Relaxed structures: Pna21 LiB3O5(100) on I-42d CuGaS2(110)

2 cells of LiB3O5(100) on 2 of CuGaS2(110), with [010] along [1-10]; the film is strained by +2.4% and +1.2% in the plane and −1.1% along its normal. The learned potential PET-MAD placed the film on the substrate, for up to three pairs of terminations. DFT then relaxed up to 6 Å on each side of the interface, with the rest of the substrate held and the rest of the film rigid, and the same atoms of each slab alone.

The strained slab of Pna21 LiB3O5(100) alone (60 B, 20 Li and 100 O atoms), relaxed in r2SCAN+rVV10:
180
Lattice="4.3727 6.0972 0 -8.5019 6.0972 0 0 0 33.6" pbc="T T F"
O -2.589 3.206 6.849
O -6.84 6.255 6.849
B -1.598 4.1 7.288
B -5.849 7.149 7.288
B -2.58 1.957 7.375
B -6.831 5.005 7.376
O -1.692 5.384 7.46
O -5.943 8.433 7.46
O 0.582 7.384 7.607
O -3.669 10.433 7.607
O -0.37 3.49 7.73
O -4.622 6.538 7.73
O -1.438 1.365 7.859
O -5.689 4.414 7.859
Li 0.173 5.424 7.966
Li -4.078 8.473 7.966
B -0.48 2.261 8.318
B -4.731 5.31 8.318
B -0.01 8.016 8.689
B -4.261 11.064 8.689
O 2.913 4.763 8.991
O -1.337 7.812 8.991
Li 1.954 2.958 9.116
Li -2.297 6.007 9.115
O 0.223 2.012 9.443
O -3.615 2.73 9.436
O -4.028 5.061 9.443
O -7.866 5.779 9.437
O 0.933 5.506 9.887
B 2.296 5.669 9.862
O -3.317 8.555 9.886
B -1.955 8.718 9.862
B 0.08 0.771 10.224
B -4.17 3.82 10.224
O 3.013 6.595 10.564
O -1.237 9.645 10.564
O -1.306 5.072 10.69
O -5.557 8.12 10.691
B 0.093 5.44 11.088
B -4.158 8.488 11.087
O -3.365 3.965 11.433
B -1.997 4.142 11.41
O -7.616 7.014 11.433
B -6.248 7.19 11.41
O 0.112 6.782 11.71
O -4.139 9.831 11.71
O 0.661 4.481 12.022
O -3.59 7.53 12.022
Li 1.954 7.593 11.994
Li -2.297 10.641 11.994
O -1.343 3.216 12.222
O -5.594 6.264 12.222
B -0.047 3.515 12.639
B -4.298 6.564 12.639
B -0.725 7.027 12.751
B -4.976 10.076 12.751
O 3.407 5.297 13.188
O -0.844 8.346 13.188
O -1.448 6.059 13.35
O -5.699 9.107 13.35
Li 0.277 0.791 13.4
Li -3.974 3.84 13.4
O 0.446 2.795 13.692
O -3.805 5.843 13.692
B 2.326 5.609 14.003
O 2.056 6.958 14.003
B -1.925 8.658 14.003
O -2.195 10.007 14.003
B 1.729 3.217 14.303
B -2.522 6.265 14.303
O 1.638 4.662 14.701
O -2.613 7.71 14.701
O -2.679 3.138 14.789
O -6.93 6.187 14.789
B 1.789 7.79 15.186
B -2.462 10.838 15.186
B -1.987 4.085 15.485
O -2.257 5.433 15.486
B -6.238 7.134 15.485
O -6.508 8.482 15.486
O 0.506 7.366 15.796
O -3.745 10.415 15.796
O -1.51 1.485 16.141
O -5.761 4.534 16.141
Li 0.342 5.362 16.09
Li -3.909 8.41 16.09
O -0.905 3.775 16.3
O -5.157 6.823 16.3
B -0.786 2.455 16.737
B -5.037 5.504 16.737
B 0.013 8.086 16.848
B -4.238 11.135 16.848
O 2.968 4.738 17.267
O -1.283 7.787 17.267
O -3.655 2.958 17.465
Li 1.894 3.018 17.494
O -7.906 6.007 17.465
Li -2.356 6.066 17.494
O 0.053 2.213 17.79
O -4.198 5.261 17.79
O 0.953 5.467 18.098
B 2.319 5.643 18.097
O -3.298 8.515 18.098
B -1.932 8.692 18.097
B 0.039 0.862 18.408
B -4.212 3.91 18.408
O 3.01 6.584 18.803
O -1.241 9.633 18.803
O -1.302 5.062 18.898
O -5.553 8.111 18.898
B 0.1 5.434 19.293
B -4.151 8.483 19.293
O -3.357 3.938 19.6
B -1.992 4.119 19.602
O -7.608 6.987 19.6
B -6.243 7.167 19.602
O 0.116 6.784 19.91
O -4.135 9.833 19.91
O 0.661 4.481 20.233
O -3.59 7.53 20.233
Li 1.954 7.593 20.204
Li -2.297 10.641 20.204
O -1.343 3.216 20.433
O -5.594 6.264 20.433
B -0.047 3.515 20.849
B -4.298 6.564 20.849
B -0.725 7.027 20.961
B -4.976 10.076 20.961
O 3.407 5.297 21.398
O -0.844 8.346 21.398
Li 0.277 0.791 21.61
Li -3.974 3.84 21.61
O -1.448 6.059 21.56
O -5.699 9.107 21.56
O 0.446 2.795 21.902
O -3.805 5.843 21.902
B 2.314 5.624 22.198
O 2.044 6.975 22.168
B -1.937 8.673 22.198
O -2.207 10.023 22.168
B 1.724 3.234 22.507
B -2.527 6.283 22.507
O 1.639 4.677 22.907
O -2.611 7.726 22.907
O -2.668 3.139 23.032
O -6.919 6.188 23.032
B 1.911 7.787 23.376
B -2.34 10.836 23.376
B -2.021 4.12 23.728
O -2.308 5.459 23.7
B -6.272 7.168 23.728
O -6.559 8.508 23.7
O -1.257 1.519 24.17
O -5.508 4.567 24.17
O 0.778 7.259 24.153
O -3.473 10.308 24.153
Li 0.431 5.32 24.498
Li -3.82 8.369 24.498
O -0.968 3.83 24.603
O -5.218 6.879 24.603
B -0.737 2.509 24.913
B -4.988 5.558 24.913
B 0.318 7.852 25.273
B -3.933 10.901 25.273
Li 1.767 3.178 25.607
Li -2.484 6.226 25.607
O -3.519 2.955 25.724
O -7.77 6.004 25.724
O -0.802 7.349 25.875
O -5.052 10.398 25.875
O 0.054 2.156 25.996
O -4.197 5.205 25.996
O 1.235 4.949 26.136
O -3.016 7.997 26.136
B -0.187 0.794 26.225
B -4.438 3.842 26.225
B 2.479 5.264 26.321
B -1.772 8.313 26.321
O 3.009 6.488 26.767
O -1.242 9.537 26.767

The interface (60 B, 24 Cu, 24 Ga, 20 Li, 100 O and 48 S atoms), relaxed in r2SCAN+rVV10:
276
Lattice="4.3727 6.0972 0 -8.5019 6.0972 0 0 0 60.48" pbc="T T F"
S -3.189 2.337 7.534
S -5.254 8.434 7.534
S -7.486 5.406 7.858
S -1.048 5.406 7.858
Cu -1.369 3.237 8.387
Ga -5.573 6.471 8.379
Ga 0.864 6.471 8.379
Cu -3.434 9.334 8.387
Cu -6.149 8.968 9.556
Cu 0.289 8.968 9.556
S -4.242 5.25 9.733
S 2.195 5.25 9.733
Ga -2.126 6.092 9.731
Ga 4.312 6.092 9.731
S 0.088 2.283 9.766
S -1.976 8.38 9.766
S -3.174 2.287 11.6
Ga -1.013 3.061 11.61
S -7.455 5.346 11.617
S -1.018 5.346 11.617
Cu -5.294 6.093 11.595
Cu 1.143 6.093 11.595
S -5.239 8.384 11.6
Ga -3.078 9.158 11.61
Cu 0 0 13.486
S 0.029 2.285 13.488
Ga -4.251 3.049 13.486
Ga 2.186 3.049 13.486
S -4.22 5.337 13.484
S 2.218 5.337 13.484
Cu -2.065 6.097 13.486
S -2.035 8.382 13.488
S -3.187 2.288 15.364
Cu -1.032 3.049 15.362
S -1.003 5.334 15.36
Ga -5.283 6.097 15.362
Ga 1.154 6.097 15.362
S -5.252 8.385 15.364
Cu -3.097 9.146 15.362
S -3.067 11.431 15.36
Ga 0 0 17.238
S 0.031 2.288 17.236
Cu -4.251 3.049 17.238
Cu 2.186 3.049 17.238
S -4.221 5.334 17.239
S 2.216 5.334 17.239
Ga -2.065 6.097 17.238
S -2.033 8.385 17.236
Ga -1.032 3.049 19.113
S -7.438 5.337 19.115
S -1.001 5.337 19.115
Cu -5.283 6.097 19.113
Cu 1.154 6.097 19.113
S -5.254 8.382 19.112
S 1.183 8.382 19.112
Ga -3.097 9.146 19.113
Cu 0 0 20.989
S 0.029 2.285 20.991
Ga -4.251 3.049 20.989
Ga 2.186 3.049 20.989
S -4.22 5.337 20.988
S 2.218 5.337 20.988
Cu -2.065 6.097 20.989
S -2.035 8.382 20.991
S -3.187 2.288 22.867
Cu -1.032 3.049 22.865
S -1.003 5.334 22.863
Ga -5.283 6.097 22.865
Ga 1.154 6.097 22.865
S -5.252 8.385 22.867
Cu -3.097 9.146 22.865
S -3.067 11.431 22.863
Ga 0 0.022 24.725
S 0.017 2.305 24.749
Cu 2.177 3.048 24.747
S 2.224 5.336 24.742
Ga -2.051 6.088 24.746
S -2.038 8.376 24.724
S -4.212 5.334 24.75
Cu 0.114 9.138 24.751
S -7.402 5.309 26.566
S -0.96 5.36 26.613
S -5.29 8.3 26.617
S 1.195 8.369 26.624
Ga -3.174 9.116 26.568
Ga -1.019 3.08 26.657
Cu 1.225 6.06 26.672
Cu -5.189 5.966 26.751
Ga -4.517 3.493 27.947
Cu 4.092 6.288 27.991
Cu -2.178 6.136 28.319
Ga 2.119 3.146 28.383
S -2.036 8.429 28.429
S -0.019 2.331 28.548
S 2.201 5.362 28.594
S -4.288 5.47 28.771
O -5.673 8.481 30.039
O -1.296 5.462 30.177
Li -3.748 8.319 30.212
Li 0.512 5.445 30.266
B -2.193 5.643 31.097
B -6.491 8.694 31.074
O 1.402 3.835 31.281
O -2.857 6.889 31.29
O -6.794 7.724 32.041
O -2.579 4.671 32.066
B 0.759 4.191 32.434
B -3.505 7.237 32.435
O 0.525 5.496 32.597
O -3.787 8.543 32.578
B 0.882 1.891 33.088
B -3.393 4.944 33.102
O 0.363 3.168 33.316
O -3.902 6.23 33.335
O 0.233 7.74 33.422
O -4.028 10.784 33.419
B 0.346 6.314 33.778
B -3.925 9.357 33.767
O 0.556 0.904 33.987
B -3.407 2.577 34.017
O -3.716 3.957 34.014
B -7.655 5.618 34.003
O -0.913 5.86 34.455
O -5.178 8.906 34.458
Li -0.956 3.845 34.736
O 1.443 6.084 34.726
Li -5.205 6.885 34.748
O -2.812 9.116 34.701
O -2.286 2.284 34.807
O -6.541 5.32 34.796
B 2.173 7.059 35.287
B -2.086 10.092 35.271
B -1.4 6.599 35.486
B -5.651 9.65 35.489
O 1.544 3.26 35.91
O -2.707 6.308 35.91
O -0.704 7.575 36.101
O -4.952 10.626 36.102
Li 0.444 1.554 36.18
Li -3.805 4.589 36.156
O -1.261 9.883 36.35
O 3.001 6.843 36.362
O -0.476 4.017 36.706
B 0.89 4.194 36.705
O -4.727 7.066 36.706
B -3.361 7.242 36.705
B 2.982 5.51 37.016
B -1.269 8.558 37.016
O 1.581 5.135 37.411
O -2.67 8.184 37.411
O -2.732 3.613 37.506
O -6.983 6.662 37.506
B -1.329 3.985 37.901
B -5.58 7.033 37.901
B -3.422 2.669 38.21
O 3.837 5.537 38.208
B -7.673 5.718 38.21
O -0.414 8.586 38.208
O -1.313 5.335 38.518
O -5.564 8.383 38.518
O -0.768 3.032 38.84
O -5.019 6.08 38.84
Li 0.524 6.143 38.812
Li -3.726 9.192 38.812
O 1.6 7.864 39.041
O -2.651 10.912 39.041
B -1.476 2.066 39.457
B -5.727 5.114 39.457
B -2.154 5.578 39.569
B -6.405 8.627 39.569
O 1.978 3.848 40.006
O -2.273 6.897 40.006
O -2.877 4.609 40.168
Li 3.22 5.439 40.218
O -7.128 7.658 40.168
Li -1.031 8.487 40.218
O -0.984 1.345 40.51
O -5.235 4.394 40.51
B 0.897 4.16 40.821
O 0.626 5.509 40.821
B -3.354 7.209 40.821
O -3.625 8.557 40.821
B 0.299 1.767 41.122
B -3.951 4.816 41.122
O 0.208 3.212 41.519
O -4.043 6.261 41.519
O 0.264 7.786 41.608
O -3.987 10.835 41.608
B 0.36 6.34 42.005
B -3.891 9.389 42.005
O 0.565 0.935 42.305
B -3.417 2.636 42.303
O -3.686 3.984 42.305
B -7.667 5.684 42.303
O -0.923 5.917 42.614
O -5.174 8.966 42.614
Li -1.087 3.912 42.908
Li -5.338 6.961 42.908
O 1.433 6.133 42.959
O -2.818 9.182 42.959
O -2.335 2.325 43.119
O -6.586 5.374 43.119
B 2.157 7.103 43.555
B -2.094 10.152 43.555
B -1.417 6.637 43.667
B -5.668 9.686 43.667
O 1.539 3.289 44.085
O -2.712 6.338 44.085
Li 0.465 1.568 44.312
Li -3.786 4.617 44.312
O -0.712 7.606 44.283
O -4.963 10.655 44.283
O 2.997 6.861 44.608
O -1.254 9.909 44.608
O -0.476 4.017 44.917
B 0.89 4.194 44.915
O -4.727 7.066 44.917
B -3.361 7.242 44.915
B 2.982 5.51 45.226
B -1.269 8.558 45.226
O 1.581 5.135 45.621
O -2.67 8.184 45.621
O -2.732 3.613 45.716
O -6.983 6.662 45.716
B -1.329 3.985 46.111
B -5.58 7.033 46.111
B -3.422 2.669 46.42
O 3.837 5.537 46.419
B -7.673 5.718 46.42
O -0.414 8.586 46.419
O -1.32 5.314 46.768
O -5.571 8.363 46.768
O -0.767 3.005 47.027
O -5.018 6.054 47.027
Li 0.5 6.122 46.97
Li -3.751 9.171 46.97
O 1.604 7.834 47.212
O -2.647 10.883 47.212
B -1.467 2.033 47.638
B -5.718 5.081 47.638
B -2.148 5.532 47.838
B -6.399 8.581 47.838
O 2.016 3.806 48.314
O -2.235 6.855 48.314
O -2.869 4.555 48.409
Li 3.337 5.38 48.356
O -7.12 7.604 48.409
Li -0.914 8.428 48.356
O -0.987 1.294 48.672
O -5.239 4.342 48.672
B 0.903 4.101 49.107
O 0.601 5.482 49.091
B -3.348 7.15 49.107
O -3.65 8.53 49.091
B 0.275 1.735 49.345
B -3.976 4.784 49.345
O 0.18 3.164 49.711
O -4.071 6.213 49.711
O 0.391 7.748 49.775
O -3.86 10.797 49.775
B 0.868 6.454 50.035
B -3.383 9.503 50.035
O 0.439 0.915 50.529
O -3.812 3.964 50.529
B -3.634 2.644 50.704
B -7.885 5.693 50.704
O 1.6 6.168 51.125
O -2.651 9.216 51.125
O -3.121 2.277 51.921
O -7.372 5.326 51.921
B 1.982 7.152 52.097
B -2.269 10.201 52.097
Li 0.254 0.782 52.719
Li -3.997 3.83 52.719
O 2.905 6.997 52.971
O -1.346 10.046 52.971

The strained slab of Pna21 LiB3O5(100) alone (60 B, 20 Li and 100 O atoms), relaxed in r2SCAN+rVV10:
180
Lattice="4.3727 6.0972 0 -8.5019 6.0972 0 0 0 35.84" pbc="T T F"
O -1.363 5.394 6.524
O -5.613 8.442 6.524
Li 0.376 5.334 6.744
Li -3.875 8.382 6.745
B -2.273 5.582 7.406
B -6.524 8.631 7.404
O 1.283 3.78 7.58
O -2.968 6.829 7.581
O -2.682 4.612 8.382
O -6.933 7.66 8.381
B 0.722 4.147 8.772
B -3.528 7.196 8.773
O 0.53 5.468 8.944
O -3.72 8.517 8.944
B 0.818 1.859 9.453
B -3.434 4.909 9.454
O 0.341 3.156 9.695
O -3.91 6.205 9.696
O 0.253 7.713 9.77
O -3.998 10.76 9.771
B 0.36 6.285 10.131
B -3.891 9.333 10.131
O 0.53 0.887 10.393
B -3.406 2.557 10.382
O -3.72 3.936 10.393
B -7.657 5.605 10.381
O -0.901 5.836 10.808
O -5.152 8.884 10.809
Li -0.953 3.826 11.109
O 1.468 6.053 11.068
Li -5.205 6.874 11.109
O -2.782 9.1 11.068
O -2.29 2.264 11.175
O -6.542 5.312 11.175
B 2.181 7.035 11.644
B -2.07 10.083 11.643
B -1.383 6.578 11.841
B -5.633 9.626 11.842
O 1.565 3.234 12.268
O -2.686 6.283 12.267
Li 0.461 1.519 12.515
Li -3.79 4.568 12.515
O -0.682 7.553 12.454
O -4.933 10.601 12.455
O 3.007 6.817 12.719
O -1.244 9.865 12.718
O -0.456 3.991 13.062
B 0.91 4.167 13.061
O -4.707 7.04 13.062
B -3.341 7.216 13.061
B 3.002 5.483 13.372
B -1.249 8.532 13.372
O 1.601 5.109 13.767
O -2.65 8.157 13.767
O -2.712 3.587 13.862
O -6.963 6.636 13.862
B -1.309 3.958 14.257
B -5.56 7.007 14.257
B -3.402 2.643 14.566
O 3.857 5.511 14.564
B -7.653 5.692 14.566
O -0.394 8.56 14.564
O -1.293 5.308 14.874
O -5.544 8.357 14.874
O -0.748 3.006 15.197
O -4.999 6.054 15.197
Li 0.545 6.117 15.168
Li -3.706 9.166 15.168
O 1.62 7.837 15.397
O -2.631 10.886 15.397
B -1.456 2.04 15.814
B -5.707 5.088 15.814
B -2.134 5.552 15.925
B -6.385 8.6 15.925
O 1.998 3.822 16.362
O -2.253 6.87 16.362
O -2.857 4.583 16.524
O -7.108 7.631 16.524
Li 3.24 5.412 16.575
Li -1.011 8.461 16.575
O -0.964 1.319 16.866
O -5.215 4.368 16.866
B 0.917 4.134 17.178
O 0.647 5.483 17.177
B -3.334 7.182 17.178
O -3.604 8.531 17.177
B 0.32 1.741 17.478
B -3.931 4.79 17.478
O 0.228 3.186 17.875
O -4.023 6.235 17.875
O 0.284 7.76 17.964
O -3.966 10.809 17.964
B 0.38 6.314 18.361
B -3.871 9.363 18.361
O 0.585 0.909 18.661
B -3.396 2.61 18.659
O -3.666 3.958 18.661
B -7.647 5.658 18.659
O -0.903 5.891 18.97
O -5.154 8.94 18.97
Li -1.067 3.886 19.264
O 1.453 6.107 19.315
Li -5.318 6.935 19.264
O -2.798 9.156 19.315
O -2.315 2.299 19.475
O -6.566 5.348 19.475
B 2.177 7.077 19.912
B -2.074 10.126 19.912
B -1.397 6.611 20.023
B -5.647 9.659 20.023
O 1.559 3.263 20.442
O -2.692 6.311 20.442
O -0.692 7.58 20.639
O -4.943 10.629 20.639
Li 0.485 1.542 20.668
Li -3.766 4.59 20.668
O 3.017 6.834 20.964
O -1.234 9.883 20.964
O -0.456 3.991 21.273
B 0.91 4.167 21.271
O -4.707 7.04 21.273
B -3.341 7.216 21.271
B 3.002 5.483 21.582
B -1.249 8.532 21.582
O 1.601 5.109 21.977
O -2.65 8.157 21.977
O -2.712 3.587 22.072
O -6.963 6.636 22.072
B -1.309 3.958 22.467
B -5.56 7.007 22.467
B -3.402 2.643 22.776
O 3.857 5.511 22.775
B -7.653 5.692 22.776
O -0.394 8.56 22.775
O -1.3 5.288 23.124
O -5.551 8.337 23.124
Li 0.52 6.096 23.326
Li -3.731 9.144 23.326
O -0.747 2.979 23.383
O -4.997 6.028 23.383
O 1.624 7.808 23.569
O -2.627 10.856 23.569
B -1.447 2.006 23.995
B -5.698 5.055 23.995
B -2.128 5.506 24.194
B -6.379 8.555 24.194
O 2.036 3.78 24.67
Li 3.357 5.354 24.712
O -2.215 6.829 24.67
Li -0.894 8.402 24.712
O -2.849 4.529 24.765
O -7.1 7.577 24.765
O -0.967 1.268 25.028
O -5.218 4.316 25.028
O 0.621 5.456 25.447
O -3.63 8.504 25.447
B 0.923 4.075 25.463
B -3.328 7.124 25.463
B 0.295 1.709 25.701
B -3.956 4.758 25.701
O 0.2 3.138 26.067
O -4.051 6.186 26.067
O 0.411 7.722 26.131
O -3.84 10.771 26.131
B 0.888 6.428 26.391
B -3.363 9.476 26.391
O 0.459 0.889 26.885
O -3.792 3.938 26.885
B -3.614 2.618 27.061
B -7.865 5.667 27.061
O 1.62 6.141 27.481
O -2.631 9.19 27.481
O -3.1 2.251 28.277
O -7.351 5.3 28.277
B 2.002 7.126 28.454
B -2.249 10.175 28.454
Li 0.275 0.755 29.075
Li -3.976 3.804 29.075
O 2.925 6.971 29.327
O -1.326 10.02 29.327
